Relaxed structures from a DFT study of S at the Σ3 (110) twist grain boundary in bcc Mo

They can include metastable forms and reference structures, such as a clean host or a free molecule. Learned potentials proposed many of the starting structures, and made any amorphous part.

A slab (Mo155S), relaxed in r2SCAN with the first 24 atoms held:
156
Lattice="7.7178 5.4573 0 -7.7178 5.4573 0 0 0 39.62" pbc="T T F"
Mo 1.286 2.173 17.513
Mo -3.873 4.019 17.513
Mo 3.845 4.019 17.513
Mo -6.432 4.901 17.513
Mo 1.286 4.902 17.513
Mo -3.873 6.747 17.513
Mo 3.845 6.748 17.513
Mo 1.286 7.63 17.513
Mo -1.294 3.096 17.575
Mo -1.294 5.824 17.575
Mo 6.424 5.825 17.575
Mo -1.294 8.553 17.575
Mo 2.565 3.096 19.814
Mo -5.153 5.824 19.814
Mo 2.565 5.825 19.814
Mo 2.565 8.553 19.814
Mo -0.017 2.171 19.882
Mo -2.57 4.021 19.882
Mo 5.148 4.021 19.882
Mo -0.017 4.9 19.882
Mo -2.57 6.75 19.882
Mo 5.148 6.75 19.882
Mo -0.017 7.628 19.882
Mo -0.017 10.357 19.882
S -6.408 4.871 4.769
Mo 0.003 1.265 6.418
Mo 2.554 8.566 6.414
Mo -2.58 2.184 6.489
Mo 2.566 3.1 6.508
Mo 0.012 3.972 6.498
Mo -2.572 4.911 6.508
Mo 5.13 4.916 6.506
Mo -5.08 5.881 6.47
Mo 2.547 5.859 6.499
Mo -0.009 6.729 6.509
Mo -2.58 7.642 6.548
Mo -0.086 9.412 6.47
Mo 1.285 2.174 8.602
Mo -1.286 3.078 8.609
Mo -3.87 4.012 8.597
Mo 3.845 4.018 8.628
Mo -6.439 4.913 8.615
Mo 1.279 4.914 8.622
Mo -1.287 5.81 8.628
Mo 6.427 5.817 8.599
Mo 3.844 6.751 8.608
Mo 1.271 7.654 8.602
Mo -3.847 6.746 8.668
Mo -1.313 8.541 8.671
Mo -2.579 2.186 10.849
Mo -0.008 1.274 10.851
Mo 2.559 3.103 10.87
Mo -0.007 3.999 10.856
Mo -2.574 4.903 10.866
Mo 5.133 4.926 10.866
Mo -5.153 5.823 10.858
Mo 2.564 5.83 10.857
Mo -0.003 6.726 10.87
Mo -2.578 7.642 10.856
Mo 2.565 8.554 10.852
Mo -0.009 9.463 10.857
Mo 1.276 2.181 13.089
Mo -1.292 3.092 13.098
Mo -3.865 4.006 13.087
Mo 3.854 4.006 13.088
Mo -6.44 4.912 13.092
Mo 1.277 4.911 13.096
Mo -1.295 5.825 13.094
Mo 6.424 5.826 13.094
Mo -3.867 6.735 13.094
Mo 3.852 6.74 13.092
Mo 1.279 7.642 13.089
Mo -1.291 8.554 13.101
Mo -0.008 1.278 15.317
Mo -2.578 2.184 15.314
Mo 2.564 3.096 15.308
Mo -0.01 4.008 15.314
Mo -2.578 4.911 15.317
Mo 5.139 4.914 15.317
Mo -5.152 5.824 15.304
Mo 2.566 5.824 15.302
Mo -0.008 6.736 15.319
Mo -2.578 7.641 15.316
Mo 2.565 8.554 15.306
Mo -0.01 9.465 15.315
Mo 1.281 1.279 22.078
Mo -1.294 3.096 22.092
Mo 1.28 4.006 22.075
Mo -3.869 4.913 22.08
Mo 3.85 4.914 22.08
Mo -1.293 5.826 22.087
Mo 6.424 5.825 22.087
Mo 1.281 6.736 22.081
Mo -3.868 7.642 22.077
Mo 3.849 7.641 22.078
Mo -1.294 8.553 22.09
Mo 1.281 9.465 22.076
Mo -0.008 2.182 24.306
Mo 2.566 3.097 24.301
Mo -2.58 4.011 24.301
Mo 5.137 4.011 24.305
Mo -0.006 4.913 24.308
Mo -5.154 5.823 24.299
Mo 2.564 5.822 24.295
Mo -2.583 6.737 24.307
Mo 5.135 6.737 24.308
Mo -0.004 7.643 24.306
Mo 2.566 8.553 24.302
Mo -0.006 10.37 24.305
Mo 1.279 1.274 26.534
Mo -1.297 3.094 26.537
Mo 1.28 4.004 26.531
Mo -3.87 4.913 26.538
Mo 3.852 4.92 26.538
Mo -1.293 5.825 26.532
Mo 6.426 5.823 26.542
Mo 1.283 6.736 26.536
Mo -3.868 7.644 26.53
Mo 3.85 7.644 26.522
Mo -1.292 8.556 26.534
Mo 1.278 9.464 26.542
Mo -0.006 2.186 28.763
Mo 2.562 3.091 28.759
Mo -2.585 4.001 28.757
Mo 5.139 4.001 28.758
Mo -0.008 4.915 28.753
Mo -5.155 5.83 28.757
Mo 2.569 5.83 28.756
Mo -2.577 6.74 28.761
Mo 5.146 6.732 28.774
Mo -0.011 7.644 28.763
Mo 2.556 8.556 28.772
Mo -0.008 10.372 28.779
Mo 1.264 1.256 31.02
Mo -1.278 3.106 31.008
Mo 1.284 4.007 30.985
Mo -3.866 4.927 30.994
Mo 3.85 4.903 30.994
Mo -1.299 5.824 30.985
Mo 6.421 5.822 31.015
Mo 1.262 6.724 31.008
Mo -3.867 7.644 30.975
Mo 3.851 7.644 31.027
Mo -1.28 8.574 31.019
Mo 1.281 9.466 31.017
Mo -0.023 2.225 33.078
Mo 2.576 3.121 33.131
Mo -2.55 4.05 33.112
Mo 5.064 3.978 33.087
Mo -0.008 4.914 33.142
Mo 2.534 5.782 33.113
Mo -5.081 5.854 33.087
Mo -2.592 6.711 33.13
Mo 5.105 6.753 33.083
Mo 0.007 7.605 33.078
Mo 2.595 8.535 33.084
